Relaxed structures from a DFT study of the fcc Rh(111) / about 10 Å of melt-quenched Ta3SiN2 / fcc Rh(111) junction

They can include metastable forms and reference structures, such as a clean host or a free molecule. Learned potentials proposed many of the starting structures, and made any amorphous part.

The stack (N18Rh120Si9Ta27), relaxed in r2SCAN under constraints:
174
Lattice="9.31 0 0 -4.655 8.0626 0 0 0 43" pbc="T T F"
Rh 3.103 0 6.5
Rh 7.758 0 6.5
Rh 0.776 1.344 6.5
Rh 5.431 1.344 6.5
Rh -1.552 2.688 6.5
Rh 3.103 2.688 6.5
Rh 0.776 4.031 6.5
Rh 5.431 4.031 6.5
Rh -1.552 5.375 6.5
Rh 3.103 5.375 6.5
Rh -3.879 6.719 6.5
Rh 0.776 6.719 6.5
Rh 1.552 0 8.694
Rh 6.207 0 8.694
Rh -0.776 1.344 8.694
Rh 3.879 1.344 8.694
Rh 1.552 2.688 8.694
Rh 6.207 2.688 8.694
Rh -0.776 4.031 8.694
Rh 3.879 4.031 8.694
Rh -3.103 5.375 8.694
Rh 1.552 5.375 8.694
Rh -0.776 6.719 8.694
Rh 3.879 6.719 8.694
Rh 0 2.689 10.846
Rh 2.335 4.035 10.84
Rh 4.652 8.058 10.842
Rh 2.336 1.346 10.861
Rh 6.981 1.347 10.862
Rh 4.658 2.688 10.874
Rh -2.325 4.029 10.882
Rh -0.002 5.378 10.855
Rh 4.657 5.371 10.86
Rh -2.324 6.711 10.866
Rh 2.334 6.726 10.86
Rh 0.001 8.062 10.859
Rh 0.791 1.326 13.001
Rh 0.783 4.04 13.008
Rh 0.786 6.722 13.04
Rh 7.761 0.014 13.053
Rh 5.432 1.349 13.072
Rh -1.553 2.691 13.076
Rh 3.11 2.706 13.055
Rh 5.434 4.041 13.101
Rh -1.553 5.374 13.087
Rh 3.102 5.371 13.052
Rh 5.422 6.7 13.053
Rh -1.545 8.054 13.052
Rh -0.779 1.353 15.225
Rh 1.513 2.622 15.212
Rh 1.521 0.012 15.294
Rh 3.816 1.355 15.3
Rh -0.712 4.026 15.291
Rh 1.505 5.375 15.319
Rh -0.704 6.721 15.331
Rh 3.853 6.743 15.261
Rh 6.212 0.04 15.379
Rh 3.874 4.091 15.418
Rh 6.174 2.653 15.453
Rh 6.153 5.405 15.454
Si 2.117 3.878 17.054
Si -2.109 4.021 17.056
Si -2.114 6.742 17.084
Si 4.67 0.132 17.227
Si 4.495 2.685 17.199
Si 2.368 6.59 17.152
Ta 2.112 1.298 17.579
Ta 7.328 1.339 17.563
Ta 4.775 7.132 17.702
N 0.025 1.173 17.959
Ta 0.092 5.448 18.045
N 5 3.103 18.881
Ta 3.522 4.596 19.066
N 5.465 5.672 19.112
N -0.062 7.263 19.077
N -0.404 4.034 19.403
Ta 4.468 1.218 19.597
N 7.112 1.369 19.591
Ta 6.797 4.055 19.605
N 2.311 1.191 19.688
Ta -2.241 7.096 19.704
Ta 2.039 7.187 19.681
Ta 0.1 0.973 19.992
Si 4.429 6.533 20.457
N 2.744 3.752 20.77
Ta 0.827 4.337 20.876
N -1.962 5.673 21.118
Si 7.049 1.599 21.357
N 1.321 6.3 21.391
Ta 2.469 1.896 21.7
N 3.548 0.067 21.775
Ta 4.06 4.42 22.305
Ta -2.266 4.061 22.431
Ta -3.34 6.998 22.395
Ta -0.305 6.454 22.59
Ta 2.765 7.299 22.597
Ta -0.1 1.995 22.694
N -0.127 4.182 22.702
Ta 4.961 1.438 22.832
N 2.709 3.484 23.526
N 5.467 3.343 23.622
N 1.504 0.628 23.654
N 4.335 6.213 23.689
N -2.048 5.818 23.782
N -0.289 2.165 24.833
Ta 2.682 5.169 24.801
Ta 6.953 2.194 24.863
Ta 1.906 2.292 24.919
Ta -0.31 4.372 24.874
Ta 5.697 4.98 24.905
Ta 1.108 7.472 24.935
Ta -1.904 7.472 25.028
Ta 4.501 8.029 24.974
Si 4.364 1.438 25.462
Rh 1.456 3.891 27.013
Rh 3.868 5.22 27.025
Rh 6.141 1.172 27.14
Rh -0.815 2.526 27.106
Rh 6.142 3.825 27.075
Rh -0.892 5.283 27.083
Rh -3.208 6.546 27.082
Rh 1.506 1.094 27.172
Rh 3.725 2.63 27.22
Rh 1.519 6.477 27.183
Rh -0.769 7.883 27.235
Rh 3.752 7.891 27.264
Rh -0.059 1.169 29.401
Rh 4.586 1.207 29.429
Rh 2.238 2.51 29.395
Rh 6.948 2.505 29.392
Rh -0.072 3.866 29.364
Rh 4.609 3.867 29.387
Rh -2.404 5.191 29.367
Rh 2.282 5.171 29.414
Rh -0.052 6.523 29.403
Rh 4.583 6.551 29.402
Rh -2.37 7.875 29.43
Rh 2.226 7.879 29.426
Rh 3.032 1.172 31.605
Rh 7.693 1.165 31.602
Rh 0.701 2.518 31.589
Rh 5.377 2.522 31.59
Rh -1.619 3.861 31.591
Rh 3.041 3.854 31.595
Rh 0.706 5.189 31.594
Rh 5.364 5.209 31.596
Rh -1.623 6.54 31.595
Rh 3.031 6.539 31.605
Rh -3.95 7.889 31.597
Rh 0.698 7.889 31.606
Rh 1.484 1.171 33.761
Rh 6.139 1.171 33.761
Rh -0.843 2.514 33.761
Rh 3.812 2.514 33.761
Rh 1.484 3.858 33.761
Rh 6.139 3.858 33.761
Rh -0.843 5.202 33.761
Rh 3.812 5.202 33.761
Rh -3.171 6.546 33.761
Rh 1.484 6.546 33.761
Rh -0.843 7.889 33.761
Rh 3.812 7.889 33.761
Rh -0.068 1.171 35.956
Rh 4.587 1.171 35.956
Rh 2.26 2.514 35.956
Rh 6.915 2.514 35.956
Rh -0.068 3.858 35.956
Rh 4.587 3.858 35.956
Rh -2.395 5.202 35.956
Rh 2.26 5.202 35.956
Rh -0.068 6.546 35.956
Rh 4.587 6.546 35.956
Rh -2.395 7.889 35.956
Rh 2.26 7.889 35.956

The stack (N18Rh120Si9Ta27), relaxed in r2SCAN under constraints:
174
Lattice="9.31 0 0 -4.655 8.0626 0 0 0 43" pbc="T T F"
Rh 3.103 0 6.5
Rh 7.758 0 6.5
Rh 0.776 1.344 6.5
Rh 5.431 1.344 6.5
Rh -1.552 2.688 6.5
Rh 3.103 2.688 6.5
Rh 0.776 4.031 6.5
Rh 5.431 4.031 6.5
Rh -1.552 5.375 6.5
Rh 3.103 5.375 6.5
Rh -3.879 6.719 6.5
Rh 0.776 6.719 6.5
Rh 1.552 0 8.694
Rh 6.207 0 8.694
Rh -0.776 1.344 8.694
Rh 3.879 1.344 8.694
Rh 1.552 2.688 8.694
Rh 6.207 2.688 8.694
Rh -0.776 4.031 8.694
Rh 3.879 4.031 8.694
Rh -3.103 5.375 8.694
Rh 1.552 5.375 8.694
Rh -0.776 6.719 8.694
Rh 3.879 6.719 8.694
Rh 0.007 0.006 10.846
Rh 4.657 5.372 10.834
Rh -2.311 6.729 10.845
Rh 2.335 1.348 10.893
Rh 6.977 1.338 10.853
Rh 0.008 2.683 10.861
Rh 4.652 2.678 10.86
Rh -2.321 4.024 10.858
Rh 2.33 4.022 10.868
Rh -0.002 5.373 10.865
Rh 2.322 6.716 10.854
Rh -0.008 8.057 10.865
Rh 7.737 0 13.031
Rh 5.385 1.327 13.035
Rh 5.423 4.046 13.019
Rh 3.124 5.365 13.031
Rh -3.865 6.718 12.976
Rh 3.108 0.007 13.136
Rh 0.782 1.339 13.087
Rh 3.118 2.685 13.141
Rh 7.763 2.673 13.051
Rh 0.776 4.015 13.052
Rh -1.554 5.384 13.058
Rh 0.765 6.727 13.077
Rh 6.156 2.697 15.134
Rh -3.113 5.426 15.248
Rh 1.566 5.396 15.21
Rh 3.964 6.832 15.162
Rh 1.565 0.011 15.345
Rh 6.138 0.056 15.307
Rh -0.806 4.012 15.315
Rh 8.523 1.354 15.355
Rh 1.553 2.71 15.404
Rh 3.896 4.076 15.403
Rh -0.751 6.78 15.519
Rh 4.062 1.761 16.851
Si 2.938 6.041 16.931
Si 6.713 1.439 17.108
Si 0.225 5.131 17.074
Si 1.834 1.221 17.302
Si -2.31 6.773 17.3
Ta 6.311 4.037 17.354
Ta -0.322 2.657 17.586
Ta 2.537 3.718 17.731
Ta 0.468 7.548 17.878
N 2.51 7.183 18.183
Ta 4.478 7.947 18.241
N -1.342 4.094 18.682
N 5.118 4.267 18.976
Ta 5.034 2.137 19.255
Ta 2.804 0.109 19.549
N 2.323 4.85 19.465
Ta 0.36 4.481 19.806
Ta -2.527 5.417 19.771
N 8.335 0.594 19.92
N 4.991 0.097 20.039
Ta 2.303 6.948 20.207
Ta 3.942 4.471 20.614
N 3.457 2.329 20.651
N 6.363 2.516 20.776
N 0.457 2.897 21.108
Ta -4.228 7.5 21.082
N -1.247 4.981 21.292
N 5.518 5.511 21.498
Ta 8.104 1.66 21.591
Ta -0.165 6.768 21.625
N -2.089 7.865 21.661
Ta 4.951 1.504 22.048
Ta 1.971 1.818 22.002
Ta 6.51 3.835 22.443
Si 2.141 5.373 22.425
Ta -0.042 4.05 22.774
N 6.542 1.878 23.329
Ta -2.738 6.583 23.269
Ta 2.329 7.783 23.268
Si 0.15 0.431 23.606
N 3.545 1.742 23.658
N -0.612 6.169 23.797
N 5.651 4.903 24.103
Ta 4.646 3.209 24.689
N 0.053 3.694 24.813
Ta -0.499 8.05 24.768
Ta 7.889 2.164 24.877
Ta 1.708 2.394 24.914
N 2.911 4.209 25.028
Ta 4.138 6.07 25.012
Ta 1.221 5.427 25.054
Ta -1.784 4.906 25.221
Si -2.944 7.605 25.555
Si 2.057 7.862 25.689
Rh 5.157 2.154 26.834
Rh 2.769 0.942 27.075
Rh 2.76 3.591 27.108
Rh 5.1 4.88 27.244
Rh 0.42 2.196 27.294
Rh 2.72 6.238 27.33
Rh -4.332 7.533 27.319
Rh 0.374 7.56 27.262
Rh 7.455 0.96 27.437
Rh -1.926 3.526 27.369
Rh 0.368 4.896 27.421
Rh -1.937 6.285 27.361
Rh 3.51 2.227 29.399
Rh 1.18 0.879 29.513
Rh 5.819 0.879 29.524
Rh 1.191 3.55 29.509
Rh 5.816 3.534 29.518
Rh 3.515 4.901 29.518
Rh -3.48 6.242 29.533
Rh -1.14 7.619 29.539
Rh -1.132 2.243 29.619
Rh -1.176 4.904 29.595
Rh 1.158 6.237 29.569
Rh 3.489 7.599 29.578
Rh -0.375 0.867 31.746
Rh 4.272 0.883 31.717
Rh 1.966 2.218 31.711
Rh 6.593 2.213 31.74
Rh 4.273 3.555 31.72
Rh -2.718 4.903 31.739
Rh 1.962 4.893 31.73
Rh 4.277 6.241 31.733
Rh -0.384 6.257 31.745
Rh -2.711 7.601 31.718
Rh 1.937 7.584 31.744
Rh -0.366 3.567 31.757
Rh 2.726 0.873 33.898
Rh 7.381 0.873 33.898
Rh 0.399 2.216 33.898
Rh 5.054 2.216 33.898
Rh -1.929 3.56 33.898
Rh 2.726 3.56 33.898
Rh 0.399 4.904 33.898
Rh 5.054 4.904 33.898
Rh -1.929 6.248 33.898
Rh 2.726 6.248 33.898
Rh -4.256 7.591 33.898
Rh 0.399 7.591 33.898
Rh 1.175 0.873 36.092
Rh 5.83 0.873 36.092
Rh -1.153 2.216 36.092
Rh 3.502 2.216 36.092
Rh 1.175 3.56 36.092
Rh 5.83 3.56 36.092
Rh -1.153 4.904 36.092
Rh 3.502 4.904 36.092
Rh -3.48 6.248 36.092
Rh 1.175 6.248 36.092
Rh -1.153 7.591 36.092
Rh 3.502 7.591 36.092

The stack (N18Rh120Si9Ta27), relaxed in r2SCAN under constraints:
174
Lattice="9.31 0 0 -4.655 8.0626 0 0 0 43" pbc="T T F"
Rh 3.103 0 6.5
Rh 7.758 0 6.5
Rh 0.776 1.344 6.5
Rh 5.431 1.344 6.5
Rh -1.552 2.688 6.5
Rh 3.103 2.688 6.5
Rh 0.776 4.031 6.5
Rh 5.431 4.031 6.5
Rh -1.552 5.375 6.5
Rh 3.103 5.375 6.5
Rh -3.879 6.719 6.5
Rh 0.776 6.719 6.5
Rh 1.552 0 8.694
Rh 6.207 0 8.694
Rh -0.776 1.344 8.694
Rh 3.879 1.344 8.694
Rh 1.552 2.688 8.694
Rh 6.207 2.688 8.694
Rh -0.776 4.031 8.694
Rh 3.879 4.031 8.694
Rh -3.103 5.375 8.694
Rh 1.552 5.375 8.694
Rh -0.776 6.719 8.694
Rh 3.879 6.719 8.694
Rh -2.322 6.713 10.85
Rh 2.317 1.344 10.853
Rh 6.983 1.343 10.867
Rh -0.002 2.699 10.86
Rh 4.661 2.688 10.851
Rh -2.329 4.037 10.874
Rh 2.335 4.037 10.856
Rh 0.003 5.372 10.859
Rh 4.656 5.377 10.865
Rh 2.326 6.721 10.865
Rh 0.006 8.058 10.862
Rh 4.652 8.056 10.851
Rh 3.102 0.022 13.026
Rh 0.751 1.352 13.036
Rh 5.441 1.353 13.045
Rh 3.106 2.683 13.021
Rh -3.861 6.715 13.046
Rh 7.754 0.001 13.054
Rh -1.557 2.702 13.066
Rh 0.799 4.029 13.064
Rh 5.424 4.043 13.079
Rh -1.557 5.372 13.078
Rh 3.094 5.386 13.067
Rh 0.752 6.706 13.077
Rh -3.119 8.054 15.239
Rh 3.918 1.326 15.259
Rh 8.502 1.338 15.273
Rh 1.595 2.607 15.316
Rh 3.846 4.028 15.256
Rh -0.723 4.063 15.271
Rh -0.823 6.738 15.284
Rh 3.893 6.695 15.255
Rh 1.515 8.037 15.313
Rh 6.191 2.699 15.358
Rh -3.09 5.356 15.523
Rh 1.566 5.409 15.459
Si 1.068 3.769 17.222
Si -2.628 6.926 17.243
Si 3.062 2.326 17.319
Ta 0.505 1.111 17.526
Ta 5.435 1.227 17.469
Ta -1.616 3.228 17.497
Ta 4.878 4.4 17.485
Ta 2.914 7.28 17.458
Ta -0.085 6.028 17.591
N 7.608 1.255 18.068
N 3.709 5.739 18.462
N -1.206 4.786 18.799
Ta 3.016 0.37 19.281
N 0.977 0.807 19.478
Ta 2.752 4.227 19.523
Si 0.953 7.354 19.491
N 5.026 1.05 19.58
Ta 4.716 7.016 19.824
N 4.606 3.729 20.028
Ta 6.557 4.134 20.031
Ta 7.047 1.384 20.146
N 1.056 3.9 20.506
Ta -0.244 5.442 20.524
Ta 0.505 2.041 20.986
N 3.106 5.626 21.038
N -1.324 3.031 21.135
N 8.536 0.266 21.23
Si -2.593 6.396 21.263
Ta 4.497 2.182 21.352
Si 2.453 0.655 21.958
N 6.089 1.079 22.039
Ta 2.259 7.223 22.024
Ta 4.64 4.917 22.267
N 0.701 5.843 22.434
Ta 1.941 4.275 22.469
Ta 7.275 3.29 23.009
Ta -4.37 7.694 23.004
N 3.628 0.916 23.236
Ta -0.827 6.821 23.189
N 5.19 3.157 23.391
Si 0.674 2.298 23.577
N -1.641 5.035 23.821
N 2.921 8.028 23.933
Ta 5.586 1.136 24.008
N 4.608 5.755 24.253
N 2.046 4.619 24.544
Ta 2.378 0.836 25.044
Ta 3.852 3.798 25.009
Ta 0.077 4.498 25.11
Ta -2.918 6.027 25.214
Ta 2.631 6.448 25.206
Ta 8.481 1.27 25.318
Si -0.185 7.157 25.623
Si 6.801 3.212 25.75
Rh 5.541 1.082 26.535
Rh 3.109 2.345 27.141
Rh 0.837 0.988 27.345
Rh -1.504 5.009 27.294
Rh 0.81 3.627 27.376
Rh 5.395 3.703 27.444
Rh 3.181 5.012 27.421
Rh 0.891 6.29 27.413
Rh -1.578 7.736 27.396
Rh 3.162 7.691 27.382
Rh 5.44 6.383 27.502
Rh 7.803 2.301 27.602
Rh 3.927 0.946 29.589
Rh 1.603 2.268 29.627
Rh 1.591 4.948 29.625
Rh 6.236 4.982 29.641
Rh -0.741 6.325 29.633
Rh 1.581 7.68 29.613
Rh 8.573 0.937 29.717
Rh 6.204 2.266 29.655
Rh -0.724 3.645 29.663
Rh 3.908 3.611 29.665
Rh 3.887 6.325 29.689
Rh -3.072 7.673 29.66
Rh 2.368 0.942 31.835
Rh 7.007 0.949 31.846
Rh 4.682 2.285 31.842
Rh 2.361 3.625 31.843
Rh 7.017 3.639 31.835
Rh 0.038 4.983 31.842
Rh -2.288 6.32 31.841
Rh 2.35 6.32 31.841
Rh 0.032 7.666 31.832
Rh 0.038 2.295 31.858
Rh 4.69 4.971 31.854
Rh 4.685 7.658 31.861
Rh 0.81 0.948 34.008
Rh 5.465 0.948 34.008
Rh 3.138 2.292 34.008
Rh 7.793 2.292 34.008
Rh 0.81 3.635 34.008
Rh 5.465 3.635 34.008
Rh -1.517 4.979 34.008
Rh 3.138 4.979 34.008
Rh 0.81 6.323 34.008
Rh 5.465 6.323 34.008
Rh -1.517 7.667 34.008
Rh 3.138 7.667 34.008
Rh 3.914 0.948 36.202
Rh 8.569 0.948 36.202
Rh 1.586 2.292 36.202
Rh 6.241 2.292 36.202
Rh -0.741 3.635 36.202
Rh 3.914 3.635 36.202
Rh 1.586 4.979 36.202
Rh 6.241 4.979 36.202
Rh -0.741 6.323 36.202
Rh 3.914 6.323 36.202
Rh -3.069 7.667 36.202
Rh 1.586 7.667 36.202

One of the parted halves (N18Rh72Si9Ta27), relaxed in r2SCAN with the first 24 atoms held:
126
Lattice="9.31 0 0 -4.655 8.0626 0 0 0 43" pbc="T T F"
Rh 3.103 0 6.5
Rh 7.758 0 6.5
Rh 0.776 1.344 6.5
Rh 5.431 1.344 6.5
Rh -1.552 2.688 6.5
Rh 3.103 2.688 6.5
Rh 0.776 4.031 6.5
Rh 5.431 4.031 6.5
Rh -1.552 5.375 6.5
Rh 3.103 5.375 6.5
Rh -3.879 6.719 6.5
Rh 0.776 6.719 6.5
Rh 1.552 0 8.694
Rh 6.207 0 8.694
Rh -0.776 1.344 8.694
Rh 3.879 1.344 8.694
Rh 1.552 2.688 8.694
Rh 6.207 2.688 8.694
Rh -0.776 4.031 8.694
Rh 3.879 4.031 8.694
Rh -3.103 5.375 8.694
Rh 1.552 5.375 8.694
Rh -0.776 6.719 8.694
Rh 3.879 6.719 8.694
Rh 0 2.688 10.847
Rh 2.333 4.039 10.834
Rh 4.655 8.056 10.841
Rh 2.336 1.345 10.862
Rh 6.982 1.349 10.861
Rh 4.656 2.689 10.87
Rh 6.982 4.028 10.883
Rh -0.004 5.377 10.855
Rh 4.655 5.371 10.864
Rh -2.326 6.71 10.867
Rh 2.334 6.727 10.858
Rh 0.001 8.061 10.856
Rh 7.771 0.016 13.043
Rh 0.791 1.322 13.007
Rh 3.103 2.715 13.04
Rh 0.781 4.038 13.008
Rh 0.785 6.72 13.032
Rh 5.431 1.351 13.062
Rh -1.553 2.691 13.079
Rh 5.433 4.041 13.108
Rh -1.556 5.372 13.085
Rh 3.099 5.375 13.057
Rh 5.419 6.698 13.065
Rh -1.55 8.053 13.051
Rh -0.779 1.363 15.239
Rh 1.509 2.623 15.212
Rh 1.523 0.007 15.316
Rh 6.245 0.031 15.314
Rh 3.807 1.377 15.259
Rh -0.716 4.03 15.288
Rh 1.508 5.374 15.331
Rh -0.7 6.724 15.318
Rh 3.858 6.743 15.284
Rh 3.872 4.096 15.41
Rh 6.182 2.649 15.464
Rh 6.162 5.394 15.482
Si 4.676 0.193 17.069
Si 2.096 3.861 17.061
Si -2.082 3.974 17.083
Si -2.084 6.717 17.097
Si 4.475 2.707 17.18
Si 2.329 6.572 17.172
Ta 2.09 1.262 17.599
Ta 7.312 1.258 17.584
Ta 4.774 7.062 17.727
N 0.017 1.113 18.015
Ta 0.061 5.405 18.155
N 5.025 3.049 18.865
Ta 3.521 4.518 19.084
N 5.456 5.591 19.153
N -0.13 7.127 19.318
Ta 4.492 1.11 19.464
N -0.406 3.972 19.483
N 7.064 1.278 19.633
N 2.346 1.05 19.716
Ta 6.789 3.978 19.651
Ta -2.286 6.976 19.703
Ta 1.99 7.092 19.717
Ta 0.053 0.857 20.038
Si 4.411 6.433 20.514
N 2.767 3.655 20.762
Ta 0.839 4.252 20.94
N -1.967 5.657 21.235
Si 7.035 1.534 21.413
N 1.315 6.216 21.481
Ta 2.509 1.79 21.676
N 3.441 0.029 22.265
Ta 4.049 4.275 22.353
Ta 6.991 3.94 22.488
Ta -3.343 6.905 22.485
Ta 2.713 7.209 22.643
Ta -0.05 1.896 22.702
N -0.18 4.081 22.731
Ta -0.312 6.344 22.701
Ta 4.995 1.328 22.992
N 2.566 3.231 23.484
N 4.318 6.086 23.683
N 5.451 3.246 23.767
N -2.118 5.715 23.911
N 1.343 0.382 23.978
N -0.29 2.131 24.739
Ta 2.681 4.963 24.701
Ta -0.484 4.402 24.899
Ta 5.593 4.903 25.024
Ta 4.285 7.89 25.036
Ta 7.025 2.116 25.071
Ta 1.754 2.165 25.091
Ta -1.764 7.439 25.088
Ta 1.163 7.314 25.155
Si 4.372 1.507 25.605
Rh 3.434 3.377 26.835
Rh 1.116 4.678 26.846
Rh 3.434 6.074 26.884
Rh -1.192 6.003 27.057
Rh -3.567 7.378 27.065
Rh 8.021 0.676 27.215
Rh -1.275 3.382 27.16
Rh 5.762 2.032 27.324
Rh 3.336 0.622 27.394
Rh 5.763 4.705 27.364
Rh 1.058 2.023 27.453
Rh 1.069 7.364 27.542

One of the parted halves (N18Rh72Si9Ta27), relaxed in r2SCAN with the first 24 atoms held:
126
Lattice="9.31 0 0 -4.655 8.0626 0 0 0 43" pbc="T T F"
Rh 3.103 0 6.5
Rh 7.758 0 6.5
Rh 0.776 1.344 6.5
Rh 5.431 1.344 6.5
Rh -1.552 2.688 6.5
Rh 3.103 2.688 6.5
Rh 0.776 4.031 6.5
Rh 5.431 4.031 6.5
Rh -1.552 5.375 6.5
Rh 3.103 5.375 6.5
Rh -3.879 6.719 6.5
Rh 0.776 6.719 6.5
Rh 1.552 0 8.694
Rh 6.207 0 8.694
Rh -0.776 1.344 8.694
Rh 3.879 1.344 8.694
Rh 1.552 2.688 8.694
Rh 6.207 2.688 8.694
Rh -0.776 4.031 8.694
Rh 3.879 4.031 8.694
Rh -3.103 5.375 8.694
Rh 1.552 5.375 8.694
Rh -0.776 6.719 8.694
Rh 3.879 6.719 8.694
Rh -2.322 6.714 10.849
Rh 2.317 1.344 10.853
Rh 6.983 1.343 10.867
Rh -0.002 2.699 10.86
Rh 4.661 2.688 10.851
Rh -2.329 4.037 10.874
Rh 2.335 4.037 10.856
Rh 0.003 5.373 10.858
Rh 4.657 5.378 10.866
Rh 2.326 6.721 10.865
Rh 0.006 8.058 10.861
Rh 4.652 8.057 10.851
Rh 3.102 0.022 13.027
Rh 0.751 1.351 13.036
Rh 5.441 1.353 13.044
Rh 3.106 2.683 13.02
Rh -3.861 6.716 13.046
Rh 7.754 0.002 13.054
Rh -1.557 2.703 13.066
Rh 0.799 4.03 13.064
Rh 5.424 4.043 13.077
Rh -1.557 5.372 13.077
Rh 3.094 5.387 13.067
Rh 0.752 6.706 13.076
Rh -3.117 8.054 15.245
Rh 3.918 1.326 15.258
Rh 8.502 1.34 15.271
Rh 1.595 2.608 15.315
Rh 3.846 4.029 15.253
Rh -0.723 4.063 15.273
Rh -0.823 6.739 15.286
Rh 3.893 6.697 15.255
Rh 1.516 8.037 15.311
Rh 6.192 2.7 15.358
Rh -3.09 5.357 15.509
Rh 1.565 5.411 15.458
Si 1.069 3.771 17.219
Si 3.063 2.329 17.314
Si -2.655 6.904 17.253
Ta 0.5 1.109 17.527
Ta 5.436 1.227 17.469
Ta -1.61 3.219 17.5
Ta 4.888 4.4 17.479
Ta 2.907 7.269 17.459
Ta -0.093 6.029 17.593
N 7.603 1.242 18.057
N 3.71 5.729 18.463
N -1.207 4.782 18.799
Ta 3.028 0.367 19.255
N 0.994 0.792 19.475
Ta 2.761 4.216 19.518
Si 0.952 7.353 19.493
N 5.028 1.051 19.582
Ta 4.732 7.005 19.809
N 4.612 3.72 20.039
Ta 6.565 4.124 20.036
Ta 7.061 1.372 20.146
N 1.053 3.891 20.482
Ta -0.237 5.437 20.526
Ta 0.49 2.034 20.966
N 3.091 5.611 21.035
N 8.54 0.245 21.223
N -1.334 3.034 21.156
Si -2.593 6.368 21.279
Ta 4.513 2.172 21.365
Si 2.466 0.62 21.917
N 6.102 1.069 22.038
Ta 2.246 7.209 22.004
Ta 4.642 4.899 22.237
N 0.685 5.819 22.446
Ta 1.923 4.239 22.459
Ta 7.287 3.286 23.041
Ta -4.363 7.66 22.981
N 3.658 0.868 23.189
Ta -0.844 6.766 23.232
N 5.231 3.149 23.439
Si 0.643 2.288 23.544
N 2.93 8.008 23.917
Ta 5.612 1.105 24.022
N -1.695 5.002 23.973
N 4.606 5.755 24.253
N 2.053 4.65 24.516
Ta 2.366 0.848 24.946
Ta 3.846 3.808 24.946
Ta 0.114 4.445 25.15
Ta 2.59 6.467 25.219
Ta 8.48 1.259 25.302
Ta -2.983 6.105 25.316
Si -0.152 7.183 25.625
Si 7.016 3.179 25.927
Rh 5.603 1.064 26.543
Rh 3.134 2.308 26.937
Rh 0.848 0.962 27.198
Rh 5.343 3.733 27.218
Rh 0.818 3.571 27.317
Rh -1.489 4.974 27.291
Rh 3.164 4.99 27.289
Rh 0.886 6.198 27.34
Rh 3.194 7.645 27.305
Rh -1.618 7.685 27.269
Rh 5.446 6.332 27.542
Rh 7.912 2.191 27.72

One of the parted halves (Rh48), relaxed in r2SCAN with the first 24 atoms held:
48
Lattice="9.31 0 0 -4.655 8.0626 0 0 0 43" pbc="T T F"
Rh 0.81 0.948 34.008
Rh 5.465 0.948 34.008
Rh 3.138 2.292 34.008
Rh 7.793 2.292 34.008
Rh 0.81 3.635 34.008
Rh 5.465 3.635 34.008
Rh -1.517 4.979 34.008
Rh 3.138 4.979 34.008
Rh 0.81 6.323 34.008
Rh 5.465 6.323 34.008
Rh -1.517 7.667 34.008
Rh 3.138 7.667 34.008
Rh 3.914 0.948 36.202
Rh 8.569 0.948 36.202
Rh 1.586 2.292 36.202
Rh 6.241 2.292 36.202
Rh -0.741 3.635 36.202
Rh 3.914 3.635 36.202
Rh 1.586 4.979 36.202
Rh 6.241 4.979 36.202
Rh -0.741 6.323 36.202
Rh 3.914 6.323 36.202
Rh -3.069 7.667 36.202
Rh 1.586 7.667 36.202
Rh 3.914 0.949 29.697
Rh 8.569 0.947 29.696
Rh 1.587 2.291 29.696
Rh 6.243 2.291 29.696
Rh -0.738 3.636 29.696
Rh 3.915 3.634 29.696
Rh 1.587 4.979 29.696
Rh 6.242 4.979 29.697
Rh -0.741 6.322 29.695
Rh 3.915 6.323 29.697
Rh -3.066 7.666 29.696
Rh 1.589 7.668 29.697
Rh 2.361 0.948 31.859
Rh 7.017 0.948 31.859
Rh 0.035 2.291 31.857
Rh 4.69 2.292 31.859
Rh 2.363 3.636 31.858
Rh 7.018 3.635 31.858
Rh 0.034 4.98 31.86
Rh 4.689 4.979 31.86
Rh -2.293 6.323 31.858
Rh 2.363 6.323 31.859
Rh 0.035 7.667 31.859
Rh 4.689 7.667 31.859

One of the parted halves (Rh48, net moment 0.6 μB), relaxed in r2SCAN with the first 24 atoms held:
48
Lattice="9.31 0 0 -4.655 8.0626 0 0 0 43" pbc="T T F"
Rh 0.81 0.948 34.008
Rh 5.465 0.948 34.008
Rh 3.138 2.292 34.008
Rh 7.793 2.292 34.008
Rh 0.81 3.635 34.008
Rh 5.465 3.635 34.008
Rh -1.517 4.979 34.008
Rh 3.138 4.979 34.008
Rh 0.81 6.323 34.008
Rh 5.465 6.323 34.008
Rh -1.517 7.667 34.008
Rh 3.138 7.667 34.008
Rh 3.914 0.948 36.202
Rh 8.569 0.948 36.202
Rh 1.586 2.292 36.202
Rh 6.241 2.292 36.202
Rh -0.741 3.635 36.202
Rh 3.914 3.635 36.202
Rh 1.586 4.979 36.202
Rh 6.241 4.979 36.202
Rh -0.741 6.323 36.202
Rh 3.914 6.323 36.202
Rh -3.069 7.667 36.202
Rh 1.586 7.667 36.202
Rh 3.912 0.948 29.68
Rh 8.567 0.948 29.682
Rh 1.585 2.291 29.68
Rh 6.24 2.292 29.681
Rh -0.742 3.635 29.681
Rh 3.913 3.636 29.681
Rh 1.585 4.98 29.681
Rh 6.24 4.978 29.681
Rh -0.742 6.323 29.681
Rh 3.913 6.323 29.681
Rh -3.07 7.666 29.681
Rh 1.586 7.667 29.681
Rh 2.362 0.948 31.846
Rh 7.018 0.948 31.846
Rh 0.035 2.291 31.846
Rh 4.69 2.292 31.845
Rh 2.362 3.635 31.846
Rh 7.017 3.635 31.846
Rh 0.035 4.979 31.846
Rh 4.69 4.979 31.846
Rh -2.292 6.323 31.845
Rh 2.362 6.323 31.845
Rh 0.035 7.667 31.845
Rh 4.69 7.667 31.845
